Relaxed point defects in Nd3La5O12 (P3m1)

Each is one defect in a periodic cell, named by the atoms that it adds and removes. Nearby atoms may have rearranged, and its site needn't be the most stable one. Unless it was free, the lattice is the bulk crystal's, which may come from another functional.

One La vacancy (La14Nd9O36, charge -3), loosely relaxed in r2SCAN:
59
Lattice="7.8087 0 -6.0865 -3.9043 6.7625 -6.0865 3.9043 6.7625 6.0865" pbc="T T T"
O 5.888 5.567 -8.307
O 1.918 5.647 -8.148
O 3.906 8.966 -8.131
La 3.906 4.5 -7.568
La 5.903 7.799 -7.549
La 1.96 7.872 -7.375
O 4.117 6.529 -6.186
O 7.727 0.073 -6.063
O -0.284 6.664 -6.142
O 5.899 3.287 -6.034
O 1.937 3.359 -6.046
O 7.649 6.491 -5.962
O 5.804 10.26 -6.023
O 1.988 7.873 -4.775
La 7.857 9.031 -4.687
Nd -1.957 5.594 -4.576
Nd 5.907 5.628 -4.582
La 3.952 2.238 -4.529
Nd 7.777 2.231 -4.495
Nd 1.992 5.56 -4.526
La -0.054 9.012 -4.516
Nd 3.941 9.118 -4.533
Nd 5.833 12.428 -4.5
O 5.852 7.919 -4.054
O 0.025 4.483 -4.006
O 7.832 4.443 -3.87
O 3.945 4.484 -3.938
O -2.007 7.866 -3.92
O 3.902 11.338 -3.899
O 7.75 11.28 -3.909
O 5.869 1.119 -3.821
O 1.989 5.557 -2.253
O 3.961 9.086 -2.266
O -0.016 2.25 -2.242
O 5.892 5.702 -2.231
O 9.768 5.665 -2.241
O 7.823 8.988 -2.221
O -0.118 9.059 -2.202
O 1.864 12.415 -2.208
O 3.948 2.29 -2.012
La 0.077 4.534 -1.517
La 3.939 4.631 -1.459
La 5.774 7.934 -1.541
La 9.776 7.89 -1.492
La -0.021 11.229 -1.513
La 3.796 11.249 -1.454
La 1.943 1.128 -1.447
La 7.815 4.524 -1.446
O 5.95 3.69 -0.038
O 1.856 3.394 0.056
O 4.237 6.74 0.088
O 7.923 6.759 0.054
O 1.867 10.429 0.111
Nd 1.883 5.626 1.472
Nd 5.833 5.675 1.516
Nd 3.938 8.982 1.468
O 1.975 7.879 2.05
O 3.867 4.518 2.079
O 5.895 7.943 2.207

One Nd vacancy (La15Nd8O36, charge -3), loosely relaxed in r2SCAN:
59
Lattice="7.8087 0 -6.0865 -3.9043 6.7625 -6.0865 3.9043 6.7625 6.0865" pbc="T T T"
O 1.921 5.582 -8.308
O 5.844 5.635 -8.186
O 3.952 9.031 -8.203
La 1.988 7.861 -7.56
La 3.88 4.58 -7.482
La 5.875 7.866 -7.489
O 6.079 3.101 -6.173
O 3.648 6.809 -6.214
O -0.13 6.685 -6.122
O 5.899 10.221 -6.13
O 1.928 9.87 -6.017
La 4.02 2.243 -4.623
La -0.019 9.013 -4.621
Nd 3.827 8.951 -4.582
Nd 5.86 12.384 -4.582
Nd 7.841 2.329 -4.521
Nd -1.956 5.628 -4.544
Nd 1.96 5.569 -4.527
La 7.732 9.009 -4.532
O 3.874 11.246 -4.087
O 5.96 1.108 -3.902
O 3.811 4.419 -3.914
O -0.025 4.532 -3.888
O 7.946 4.482 -3.874
O 1.902 7.806 -3.929
O -1.972 7.856 -3.891
O 5.809 8.019 -3.872
O 7.828 11.278 -3.876
O 0.085 2.248 -2.257
O 1.939 12.404 -2.338
O 3.901 2.192 -2.203
O 9.841 5.675 -2.234
O -0.055 9.077 -2.211
O 3.823 9.062 -2.232
O 1.949 5.592 -2.147
O 7.774 9.058 -2.043
La 1.951 1.079 -1.55
La 3.867 4.444 -1.577
La 7.901 4.534 -1.547
La 1.903 7.88 -1.482
La 9.806 7.924 -1.47
La 5.768 7.97 -1.538
La 0.033 11.308 -1.535
La 3.851 11.295 -1.53
La -0.03 4.485 -1.38
O 5.843 5.651 -1.265
O 1.914 3.306 -0.058
O 0.196 6.898 -0.13
O 5.708 10.224 -0.053
O 0.106 13.437 -0.054
O 3.661 7.017 0.04
O 1.972 10.295 -0.026
O 8.148 6.776 0.067
Nd 5.874 5.617 1.303
Nd 1.912 5.74 1.499
Nd 3.905 9.037 1.493
O 3.901 4.568 1.948
O 5.893 7.864 1.932
O 1.917 7.976 2.181

One Nd vacancy (La15Nd8O36, charge -2, atomic moments summing to 0.9 μB), loosely relaxed in r2SCAN:
59
Lattice="7.8087 0 -6.0865 -3.9043 6.7625 -6.0865 3.9043 6.7625 6.0865" pbc="T T T"
O 1.924 5.582 -8.308
O 5.849 5.641 -8.177
O 3.948 9.036 -8.213
La 1.981 7.858 -7.569
La 3.878 4.584 -7.492
La 5.868 7.875 -7.5
O 6.076 3.092 -6.17
O 3.635 6.821 -6.205
O -0.123 6.694 -6.116
O 5.888 10.221 -6.131
O 1.933 9.855 -6.023
La 4.003 2.248 -4.618
La -0.034 9.013 -4.619
Nd 3.851 8.955 -4.575
Nd 5.863 12.378 -4.58
Nd 7.837 2.322 -4.524
Nd -1.952 5.632 -4.538
Nd 1.959 5.574 -4.542
La 7.746 9.021 -4.54
O 3.873 11.246 -4.087
O 5.949 1.107 -3.908
O 3.806 4.422 -3.916
O -0.021 4.531 -3.894
O 7.909 4.493 -3.879
O 1.911 7.823 -3.926
O -1.978 7.861 -3.895
O 5.828 8.021 -3.871
O 7.831 11.283 -3.88
O 0.084 2.252 -2.255
O 1.938 12.401 -2.322
O 3.896 2.193 -2.203
O 1.941 5.604 -2.159
O 9.83 5.663 -2.236
O -0.056 9.066 -2.21
O 3.835 9.055 -2.227
O 7.795 9.065 -2.056
La 3.855 4.443 -1.583
La 1.949 1.076 -1.546
La 7.895 4.533 -1.538
La 1.909 7.886 -1.493
La 9.812 7.912 -1.477
La 5.789 7.971 -1.543
La 0.032 11.305 -1.531
La 3.855 11.296 -1.527
La -0.024 4.48 -1.405
O 5.826 5.648 -1.218
O 1.91 3.326 -0.053
O 0.216 6.908 -0.118
O 5.723 10.209 -0.056
O 0.094 13.44 -0.054
O 8.157 6.78 0.048
O 3.65 7.006 0.035
O 1.976 10.282 -0.024
Nd 5.873 5.615 1.332
Nd 1.908 5.716 1.503
Nd 3.911 9.046 1.495
O 5.886 7.857 1.934
O 3.902 4.564 1.954
O 1.933 7.957 2.181

One interstitial O atom (La15Nd9O37, charge -2), relaxed in r2SCAN:
61
Lattice="7.8087 0 -6.0865 -3.9043 6.7625 -6.0865 3.9043 6.7625 6.0865" pbc="T T T"
O 1.974 5.626 -8.268
O 5.846 5.62 -8.327
O 3.886 8.99 -8.198
La 3.902 4.5 -7.585
La 1.943 7.835 -7.492
La 5.767 7.81 -7.503
O 3.928 6.574 -6.167
O 5.888 3.395 -6.059
O 0.01 6.676 -6.085
O 2.014 10.189 -6.051
O 5.799 10.18 -6.05
O 7.768 0.152 -6.018
O 2.045 3.38 -6.005
O 7.681 6.598 -5.984
Nd 1.967 5.519 -4.572
Nd -1.902 5.655 -4.585
La 7.753 9.017 -4.623
Nd 5.947 12.472 -4.584
La 3.915 2.244 -4.524
Nd 7.814 2.262 -4.507
Nd 5.852 5.621 -4.511
La 0.153 9.04 -4.452
Nd 3.829 9.177 -4.436
O 2.054 7.721 -4.069
O 0 4.479 -3.964
O -1.936 7.908 -3.958
O 5.808 7.878 -3.971
O 7.845 11.287 -4.012
O 4.025 11.446 -4.004
O 5.874 1.15 -3.854
O 3.917 4.495 -3.851
O 7.778 4.489 -3.843
O 1.939 10.149 -3.044
O -0.007 2.259 -2.235
O 9.798 5.631 -2.184
O 1.941 5.668 -2.162
O 7.826 9.01 -2.217
O 3.915 2.28 -2.054
O 5.868 5.624 -2.118
O 4.115 9.013 -2.092
O 1.878 12.587 -2.072
O -0.117 8.871 -2.002
La 2.048 8.022 -1.594
La 0.092 11.18 -1.59
La 3.798 11.285 -1.557
La -0.012 4.518 -1.477
La 9.784 7.875 -1.502
La 1.925 1.228 -1.406
La 7.857 4.501 -1.404
La 3.884 4.576 -1.41
La 5.938 7.845 -1.421
O 3.91 6.809 -0.05
O 7.957 6.814 -0.065
O 1.768 3.453 -0.033
O 2.016 10.175 0.002
Nd 1.817 5.659 1.51
Nd 3.921 8.988 1.502
Nd 5.824 5.504 1.66
O 3.73 4.564 2.012
O 1.941 7.896 2.076
O 5.867 7.86 2.124

One interstitial O atom (La15Nd9O37, charge -1, atomic moments summing to 0.9 μB), relaxed in r2SCAN:
61
Lattice="7.8087 0 -6.0865 -3.9043 6.7625 -6.0865 3.9043 6.7625 6.0865" pbc="T T T"
O 5.854 5.636 -8.306
O 1.957 5.633 -8.247
O 3.913 8.991 -8.234
La 3.906 4.519 -7.568
La 5.82 7.842 -7.541
La 1.969 7.859 -7.52
O 3.968 6.671 -6.156
O 5.89 3.399 -6.065
O 0.01 6.687 -6.073
O 2.023 10.18 -6.06
O 7.749 0.064 -6.034
O 1.984 3.416 -6.026
O 7.731 6.674 -6.039
O 5.808 10.182 -6.049
Nd 1.949 5.535 -4.551
Nd -1.93 5.64 -4.567
La 0.085 9.025 -4.552
La 7.779 9.026 -4.589
Nd 5.892 12.432 -4.556
La 3.916 2.253 -4.537
Nd 7.812 2.256 -4.527
Nd 5.858 5.635 -4.528
Nd 3.858 9.084 -4.465
O 2.012 7.741 -4.048
O -1.934 7.901 -3.982
O 5.833 7.881 -3.957
O 7.82 11.29 -3.967
O 5.868 1.134 -3.883
O -0.01 4.484 -3.943
O 3.921 4.508 -3.886
O 7.784 4.492 -3.89
O 3.948 11.34 -3.905
O 1.952 10.152 -3.033
O -0.012 2.25 -2.208
O 9.78 5.631 -2.186
O 1.951 5.654 -2.153
O 7.827 9.017 -2.164
O 3.922 2.276 -2.076
O 5.867 5.632 -2.139
O -0.04 8.967 -2.13
O 4.071 8.985 -2.101
O 1.912 12.566 -2.091
La 2.04 7.965 -1.555
La 0.061 11.262 -1.556
La -0.007 4.514 -1.471
La 9.779 7.869 -1.485
La 3.853 11.281 -1.465
La 1.935 1.212 -1.431
La 7.835 4.495 -1.433
La 3.905 4.563 -1.434
La 5.919 7.852 -1.423
O 1.817 3.421 -0.024
O 7.904 6.731 -0.005
O 3.904 6.8 -0.037
O 2.002 10.177 0.025
Nd 1.849 5.659 1.512
Nd 3.904 8.997 1.523
Nd 5.822 5.554 1.627
O 3.764 4.567 2.027
O 1.944 7.891 2.109
O 5.861 7.876 2.114

One interstitial La atom (La16Nd9O36, charge +3), loosely relaxed in r2SCAN:
61
Lattice="7.8087 0 -6.0865 -3.9043 6.7625 -6.0865 3.9043 6.7625 6.0865" pbc="T T T"
O 1.992 5.785 -8.392
O 3.93 9.004 -8.372
O 5.823 5.703 -8.295
La 3.869 4.531 -7.573
La 1.997 7.949 -7.578
La 5.846 7.89 -7.567
O 0.165 6.778 -6.151
O 5.902 10.252 -6.187
O 5.753 3.542 -6.138
O 2.008 3.741 -6.122
O 7.747 6.63 -6.103
O 3.872 6.896 -6.114
O 2.02 10.152 -6.043
O 7.83 13.281 -6.021
Nd 7.793 2.281 -4.57
Nd 5.826 5.615 -4.631
Nd 1.914 5.701 -4.586
Nd 5.951 12.343 -4.597
La 3.695 2.334 -4.494
Nd -2.027 5.615 -4.523
Nd 3.921 9.017 -4.544
La 7.861 8.952 -4.53
La 0.12 9.187 -4.471
O 5.773 1.177 -4.333
O -1.901 7.947 -4.215
O -0.043 4.458 -4.003
O 7.79 4.482 -4.014
O 3.859 4.563 -3.962
O 5.852 7.89 -3.978
O 3.951 11.277 -4.02
O 2.01 7.944 -3.89
O 7.812 11.174 -3.898
O 1.95 12.804 -2.388
O 5.917 5.576 -2.264
O 9.791 5.952 -2.346
O 3.809 2.187 -2.169
O 1.842 5.605 -2.224
O 7.865 8.932 -2.129
O 0.007 9.022 -2.133
O 3.909 9.15 -2.02
O 0.001 2.063 -1.719
La 3.865 11.58 -1.723
La -0.096 4.442 -1.589
La 3.88 4.554 -1.573
La 7.938 4.556 -1.624
La 5.834 7.772 -1.569
La 1.957 7.777 -1.51
La -0.005 11.236 -1.378
La 2.153 1.218 -0.877
La 9.548 7.99 -0.899
O 3.897 6.59 -0.383
O 7.756 6.586 -0.107
O 1.902 10.563 -0.132
O 1.994 3.504 0.023
La 3.898 9.446 0.665
Nd 1.767 5.54 1.241
Nd 6.029 5.524 1.217
O 5.56 7.936 1.496
O 2.2 7.958 1.523
O 3.93 4.732 2.126
Nd 3.89 7.155 2.898

One interstitial La atom (La16Nd9O36, charge +4, atomic moments summing to 0.9 μB), loosely relaxed in r2SCAN:
61
Lattice="7.8087 0 -6.0865 -3.9043 6.7625 -6.0865 3.9043 6.7625 6.0865" pbc="T T T"
O 1.989 5.752 -8.359
O 5.802 5.702 -8.257
O 3.909 9.017 -8.304
La 3.868 4.524 -7.569
La 1.947 7.946 -7.598
La 5.83 7.895 -7.542
O 0.126 6.83 -6.15
O 5.908 10.285 -6.202
O 5.819 3.478 -6.105
O 2.048 3.753 -6.062
O 7.719 6.583 -6.089
O 1.986 10.099 -6.053
O 3.863 6.881 -6.043
O 7.789 13.412 -6.014
Nd 5.824 5.617 -4.604
Nd 1.976 5.748 -4.574
Nd 5.925 12.351 -4.575
La 3.703 2.287 -4.546
Nd 7.746 2.277 -4.497
Nd -2.046 5.687 -4.494
Nd 3.922 8.963 -4.541
La 7.851 8.971 -4.543
La 0.099 9.137 -4.454
O 5.749 1.174 -4.177
O -1.936 7.98 -4.121
O 7.767 4.485 -3.96
O -0.029 4.614 -3.975
O 5.874 7.899 -3.97
O 3.959 11.21 -3.993
O 3.881 4.513 -3.943
O 7.817 11.184 -3.915
O 2.012 7.969 -3.832
O 9.821 5.997 -2.418
O 3.732 2.209 -2.21
O 1.916 5.633 -2.165
O 5.892 5.598 -2.194
O 7.905 8.925 -2.148
O 0.013 9.024 -2.069
O 0.015 2.053 -2.023
O 3.93 9.104 -1.866
La 3.829 11.61 -1.713
La -0.087 4.452 -1.598
La 3.892 4.47 -1.596
La 7.958 4.565 -1.609
La 1.921 7.817 -1.46
La 5.908 7.817 -1.546
La -0.014 11.263 -1.391
La 2.053 1.223 -0.899
La 9.647 7.965 -0.949
O 3.927 6.388 -0.165
O 1.954 10.727 -0.173
O 7.882 6.538 -0.068
O 1.896 3.483 -0.006
La 3.888 9.609 0.734
O 5.514 7.831 1.118
Nd 6.073 5.421 1.159
Nd 1.712 5.49 1.216
O 2.202 7.959 1.281
O 3.949 4.654 2.17
Nd 3.899 7.083 2.664
O 5.874 6.147 3.586

One interstitial La atom (La16Nd9O36, charge +2, atomic moments summing to 0.7 μB), loosely relaxed in r2SCAN:
61
Lattice="7.8087 0 -6.0865 -3.9043 6.7625 -6.0865 3.9043 6.7625 6.0865" pbc="T T T"
O 2.003 5.78 -8.354
O 5.797 5.7 -8.28
O 3.933 8.998 -8.324
La 3.86 4.539 -7.553
La 5.866 7.895 -7.56
La 1.958 7.959 -7.603
O 5.923 10.248 -6.168
O 5.826 3.462 -6.116
O 1.979 3.824 -6.112
O 7.636 6.565 -6.106
O 0.103 6.839 -6.137
O 3.88 6.879 -6.051
O 2.103 10.094 -6.029
O 7.814 13.424 -6.004
Nd 5.818 5.641 -4.569
Nd 1.94 5.735 -4.567
La 7.77 9.018 -4.558
Nd 5.94 12.374 -4.579
Nd 7.776 2.268 -4.535
La 3.8 2.351 -4.543
Nd -2.042 5.678 -4.519
Nd 3.918 8.972 -4.523
La 0.105 9.115 -4.486
O 5.798 1.176 -4.145
O -1.919 7.968 -4.103
O 7.735 4.47 -3.957
O -0.044 4.587 -3.982
O 4.008 11.209 -3.961
O 3.866 4.586 -3.917
O 5.834 7.874 -3.904
O 7.815 11.218 -3.882
O 2.011 7.949 -3.834
O 1.962 12.794 -2.466
O 9.816 5.938 -2.439
O 3.787 2.231 -2.183
O 1.853 5.63 -2.163
O -0.013 2.031 -2.124
O 5.903 5.589 -2.133
O 7.827 8.946 -2.089
O 0.023 9.046 -2.11
O 3.91 9.107 -1.917
La -0.119 4.425 -1.601
La 7.985 4.535 -1.607
La 3.88 11.558 -1.645
La 3.858 4.554 -1.519
La 5.833 7.8 -1.451
La 0.041 11.325 -1.486
La 1.95 7.821 -1.427
La 9.656 7.945 -1.09
La 2.048 1.218 -1.033
O 3.82 6.532 -0.183
O 7.978 6.481 -0.072
O 1.929 10.669 -0.136
O 1.8 3.45 -0.028
La 3.876 9.501 0.816
Nd 6.155 5.44 1.19
Nd 1.666 5.534 1.217
O 5.778 7.899 1.252
O 1.997 7.971 1.398
O 3.949 4.63 2.019
Nd 3.935 7.045 2.485

One interstitial Nd atom (La15Nd10O36, charge +3), loosely relaxed in r2SCAN:
61
Lattice="7.8087 0 -6.0865 -3.9043 6.7625 -6.0865 3.9043 6.7625 6.0865" pbc="T T T"
O 1.997 5.785 -8.393
O 3.925 9.008 -8.369
O 5.831 5.701 -8.288
La 3.87 4.529 -7.57
La 1.992 7.946 -7.579
La 5.847 7.894 -7.568
O 5.898 10.261 -6.191
O 5.752 3.539 -6.131
O 2.002 3.741 -6.132
O 7.757 6.642 -6.097
O 0.162 6.773 -6.141
O 3.875 6.903 -6.111
O 2.011 10.149 -6.036
O 7.829 13.271 -6.013
Nd 7.793 2.282 -4.567
Nd 5.829 5.619 -4.629
Nd 1.908 5.694 -4.593
Nd 5.952 12.335 -4.596
La 3.675 2.336 -4.498
Nd -2.022 5.605 -4.518
La 7.868 8.945 -4.531
Nd 3.918 9.011 -4.549
La 0.126 9.184 -4.466
O 5.768 1.177 -4.323
O -1.901 7.941 -4.206
O -0.043 4.425 -4.001
O 7.796 4.485 -4.017
O 3.858 4.563 -3.97
O 5.849 7.896 -3.971
O 3.943 11.27 -4.022
O 2.018 7.939 -3.88
O 7.815 11.165 -3.899
O 9.789 5.969 -2.357
O 1.949 12.824 -2.398
O 5.918 5.572 -2.266
O 3.798 2.175 -2.175
O 1.835 5.599 -2.229
O 7.87 8.927 -2.129
O 0.007 9.025 -2.129
O 3.909 9.158 -1.958
O 0.002 2.054 -1.694
La 3.859 11.588 -1.727
La -0.095 4.43 -1.587
La 3.88 4.544 -1.577
La 7.943 4.562 -1.626
La 5.833 7.77 -1.56
La 1.955 7.775 -1.5
La 0.003 11.244 -1.385
La 2.152 1.215 -0.864
La 9.547 7.989 -0.887
O 3.89 6.569 -0.389
O 7.75 6.589 -0.101
O 1.927 10.582 -0.148
O 2 3.503 0.034
Nd 3.899 9.467 0.639
Nd 1.779 5.543 1.242
Nd 6.018 5.523 1.214
O 2.232 7.989 1.491
O 5.526 7.957 1.464
O 3.931 4.732 2.133
Nd 3.891 7.183 2.881

One interstitial Nd atom (La15Nd10O36, charge +4, atomic moments summing to 0.9 μB), loosely relaxed in r2SCAN:
61
Lattice="7.8087 0 -6.0865 -3.9043 6.7625 -6.0865 3.9043 6.7625 6.0865" pbc="T T T"
O 1.992 5.756 -8.367
O 5.809 5.697 -8.257
O 3.908 9.02 -8.312
La 3.867 4.523 -7.567
La 1.948 7.946 -7.609
La 5.833 7.894 -7.555
O 5.9 10.288 -6.211
O 5.811 3.484 -6.108
O 2.041 3.758 -6.069
O 7.732 6.604 -6.077
O 0.135 6.828 -6.145
O 3.862 6.893 -6.057
O 1.986 10.104 -6.05
O 7.792 13.394 -6.011
Nd 5.828 5.621 -4.609
Nd 1.96 5.739 -4.575
Nd 3.919 8.962 -4.579
Nd 5.924 12.342 -4.578
La 3.683 2.292 -4.544
Nd 7.748 2.275 -4.502
Nd -2.04 5.668 -4.494
La 7.861 8.96 -4.534
La 0.105 9.14 -4.449
O 5.742 1.175 -4.194
O -1.932 7.971 -4.124
O 3.878 4.517 -3.951
O 7.772 4.484 -3.972
O -0.03 4.58 -3.977
O 5.864 7.909 -3.966
O 3.955 11.201 -3.992
O 7.815 11.175 -3.915
O 2.027 7.971 -3.827
O 9.809 6.009 -2.421
O 3.728 2.21 -2.211
O 1.91 5.628 -2.167
O 5.89 5.598 -2.208
O 7.906 8.92 -2.143
O 0.015 9.026 -2.07
O 0.014 2.049 -1.977
O 3.927 9.111 -1.774
La 3.833 11.61 -1.716
La -0.085 4.443 -1.599
La 3.892 4.472 -1.603
La 7.957 4.572 -1.618
La 1.918 7.815 -1.453
La 5.904 7.815 -1.541
La -0.008 11.267 -1.387
La 2.06 1.219 -0.885
La 9.641 7.967 -0.929
O 3.935 6.365 -0.164
O 1.966 10.722 -0.176
O 7.858 6.546 -0.064
O 1.915 3.482 0.004
Nd 3.888 9.611 0.706
O 5.471 7.858 1.117
Nd 6.063 5.429 1.167
Nd 1.727 5.491 1.216
O 2.243 7.981 1.268
O 3.948 4.658 2.184
Nd 3.895 7.104 2.683
O 5.882 6.159 3.583

One interstitial Nd atom (La15Nd10O36, charge +2, atomic moments summing to 0.7 μB), loosely relaxed in r2SCAN:
61
Lattice="7.8087 0 -6.0865 -3.9043 6.7625 -6.0865 3.9043 6.7625 6.0865" pbc="T T T"
O 2.008 5.793 -8.373
O 5.809 5.698 -8.278
O 3.936 8.999 -8.349
La 5.858 7.89 -7.558
La 1.975 7.958 -7.595
La 3.859 4.532 -7.548
O 5.909 10.245 -6.158
O 5.801 3.496 -6.11
O 1.98 3.832 -6.137
O 7.657 6.586 -6.107
O 0.145 6.822 -6.129
O 3.876 6.902 -6.076
O 2.074 10.108 -6.033
O 7.815 13.347 -5.978
Nd 5.828 5.63 -4.585
Nd 1.91 5.715 -4.57
Nd 5.936 12.347 -4.582
Nd 7.786 2.271 -4.547
La 3.766 2.35 -4.528
Nd -2.038 5.636 -4.511
Nd 3.914 8.982 -4.529
La 7.789 8.992 -4.542
La 0.117 9.144 -4.473
O 5.789 1.176 -4.227
O -1.905 7.953 -4.157
O -0.048 4.503 -3.978
O 7.769 4.476 -3.981
O 3.972 11.217 -3.961
O 3.86 4.583 -3.937
O 5.829 7.875 -3.913
O 7.813 11.188 -3.87
O 2.009 7.946 -3.843
O 9.812 5.978 -2.429
O 3.783 2.203 -2.183
O 1.836 5.615 -2.184
O 5.916 5.571 -2.175
O 7.841 8.929 -2.083
O 0.009 9.054 -2.116
O -0.004 2.018 -1.93
O 3.91 9.109 -1.892
La -0.112 4.418 -1.59
La 7.982 4.541 -1.615
La 3.881 11.567 -1.649
La 3.857 4.55 -1.539
La 5.83 7.777 -1.471
La 0.043 11.338 -1.472
La 1.94 7.799 -1.44
La 9.619 7.949 -0.996
La 2.086 1.206 -0.948
O 3.841 6.521 -0.266
O 1.92 10.66 -0.153
O 7.932 6.471 -0.07
O 1.878 3.473 -0.003
Nd 3.881 9.504 0.722
Nd 1.723 5.545 1.226
Nd 6.101 5.469 1.203
O 5.719 7.928 1.241
O 2.046 7.989 1.354
O 3.947 4.683 2.053
Nd 3.926 7.171 2.575
O 5.859 6.079 3.635

O in place of one La atom (La14Nd9O37, charge +1), loosely relaxed in r2SCAN:
60
Lattice="7.8087 0 -6.0865 -3.9043 6.7625 -6.0865 3.9043 6.7625 6.0865" pbc="T T T"
O 5.854 5.847 -8.362
O 4.006 8.908 -8.347
O 1.986 5.686 -8.248
La 3.911 4.586 -7.618
La 1.944 7.943 -7.515
La 5.802 7.932 -7.304
O -0.134 6.51 -6.241
O 5.957 3.412 -6.083
O 3.889 6.772 -6.065
O 7.824 6.523 -5.976
O -3.702 6.863 -5.994
O 5.696 10.299 -6.039
La 3.91 2.28 -4.608
Nd 7.758 2.336 -4.615
Nd -1.842 5.645 -4.617
Nd 1.963 5.649 -4.562
La 7.839 9.066 -4.629
Nd 5.856 5.645 -4.509
Nd 3.817 9.085 -4.511
Nd 5.825 12.431 -4.502
O -0.317 9.028 -4.442
O -1.445 8.354 -4.07
O 5.858 1.168 -3.966
O 3.907 4.517 -3.959
O 5.85 7.952 -4.04
O 7.833 11.321 -4.004
O 0.037 4.498 -3.93
O 7.752 4.495 -3.854
O 1.954 7.872 -3.904
O 3.913 11.298 -3.862
O 1.728 12.3 -2.379
O 9.925 5.629 -2.288
O 0 2.208 -2.246
O 3.885 2.235 -2.153
O 1.98 5.619 -2.198
O 5.825 5.709 -2.164
O 7.858 9.046 -2.161
O 3.897 8.95 -2.108
La 9.798 7.881 -1.567
La 1.958 1.069 -1.534
La -0.03 4.517 -1.524
La 3.916 4.48 -1.455
La 7.85 4.496 -1.486
La 1.928 7.83 -1.536
La 5.907 7.931 -1.536
O -0.003 9.025 -1.451
La 3.884 11.279 -1.474
La -0.007 11.286 -1.263
O 1.633 3.547 -0.064
O 6.121 3.499 -0.103
O 7.831 6.672 0.01
O 5.84 10.182 -0.046
O 2.081 10.375 0.112
O 3.867 6.413 0.191
Nd 1.824 5.62 1.439
Nd 5.93 5.63 1.406
Nd 3.921 9.035 1.507
O 3.514 3.552 1.976
O 1.94 7.901 2.043
O 5.875 7.865 2.045

O in place of one La atom (La14Nd9O37, charge -1), loosely relaxed in r2SCAN:
60
Lattice="7.8087 0 -6.0865 -3.9043 6.7625 -6.0865 3.9043 6.7625 6.0865" pbc="T T T"
O 5.874 5.788 -8.436
O 2.034 5.646 -8.328
O 3.928 8.879 -8.32
La 3.939 4.576 -7.668
La 1.894 7.871 -7.446
La 5.834 7.899 -7.43
O 1.973 3.372 -6.064
O 5.896 3.394 -6.076
O 0.131 6.397 -6.148
O 7.676 6.47 -6.059
O 3.985 6.7 -6.137
O 5.663 10.25 -6.078
Nd -1.812 5.584 -4.697
La 7.834 9.076 -4.735
Nd 7.612 2.24 -4.55
La 3.834 2.262 -4.568
Nd 5.865 5.646 -4.55
Nd 5.834 12.409 -4.608
Nd 1.957 5.613 -4.505
Nd 3.851 9.063 -4.539
O -1.844 8.133 -4.355
O 5.865 7.94 -4.068
O 7.854 11.316 -4.085
O 5.756 1.121 -3.885
O 7.785 4.442 -3.934
O 0.039 4.499 -3.853
O 3.927 4.501 -3.886
O 2.101 7.759 -3.861
O 3.884 11.31 -3.944
O -0.003 2.237 -2.188
O 5.867 5.688 -2.205
O 9.723 5.677 -2.229
O 3.953 9.011 -2.188
O 7.834 9.089 -2.233
O 3.862 2.243 -2.084
O 1.938 12.39 -2.139
O 1.974 5.502 -2.018
La 2.047 7.813 -1.552
La -0.045 11.292 -1.603
La 1.923 1.083 -1.463
La -0.089 4.532 -1.497
La 7.811 4.466 -1.48
La 5.901 7.915 -1.519
La 9.734 7.893 -1.527
La 3.965 11.274 -1.499
La 4.035 4.495 -1.413
O 0.052 8.997 -1.366
O 6.064 3.485 -0.177
O 3.989 6.784 -0.068
O 7.849 6.808 -0.048
O 11.607 6.829 -0.03
O 1.815 3.223 0.163
O 2.222 10.293 0.155
O 2.769 2.225 0.769
Nd 1.914 5.614 1.545
Nd 5.814 5.607 1.539
Nd 3.917 9.032 1.515
O 1.946 7.876 2.023
O 3.871 4.656 2.161
O 5.838 7.845 2.164

O in place of one La atom (La14Nd9O37, charge -3), loosely relaxed in r2SCAN:
60
Lattice="7.8087 0 -6.0865 -3.9043 6.7625 -6.0865 3.9043 6.7625 6.0865" pbc="T T T"
O 5.926 5.581 -8.287
O 3.862 9.009 -8.174
O 1.935 5.65 -8.149
La 3.926 4.509 -7.564
La 5.853 7.858 -7.626
La 1.956 7.873 -7.385
O 4.094 6.519 -6.159
O 7.741 0.08 -6.085
O -0.233 6.663 -6.142
O 1.965 3.346 -6.047
O 5.9 3.305 -6.016
O 5.788 10.295 -6.017
O 7.802 6.262 -5.769
O 1.998 7.889 -4.763
La 7.904 9.066 -4.668
Nd -1.928 5.605 -4.573
La -0.045 9.04 -4.559
La 3.959 2.239 -4.533
Nd 7.766 2.267 -4.519
Nd 2.002 5.58 -4.54
Nd 5.84 5.601 -4.54
Nd 3.963 9.12 -4.541
Nd 5.853 12.426 -4.506
O 5.89 7.898 -4.109
O 0.044 4.477 -4.026
O -2.031 7.871 -3.978
O 3.938 4.472 -3.913
O 7.842 4.476 -3.883
O 3.932 11.337 -3.89
O 7.78 11.317 -3.898
O 5.872 1.121 -3.839
O 2.017 5.543 -2.269
O 3.995 9.085 -2.278
O -0.244 9.188 -2.325
O 0.014 2.264 -2.224
O 5.872 5.7 -2.226
O 9.798 5.669 -2.215
O 7.846 8.999 -2.188
O 1.914 12.437 -2.214
O 3.964 2.299 -1.993
La 0.121 4.522 -1.565
La 7.824 4.539 -1.45
La 5.8 7.944 -1.547
La 9.799 7.898 -1.484
La 3.816 11.245 -1.457
La 0.027 11.254 -1.502
La 1.962 1.128 -1.427
La 3.938 4.625 -1.437
O 0.204 7.475 -0.533
O 1.903 3.413 0.05
O 5.985 3.686 -0.039
O 4.283 6.802 0.111
O 7.914 6.764 0.053
O 1.857 10.473 0.081
Nd 1.988 5.622 1.549
Nd 5.896 5.698 1.507
Nd 3.973 8.956 1.466
O 3.955 4.553 2.049
O 2.019 7.884 2.091
O 5.918 7.956 2.236
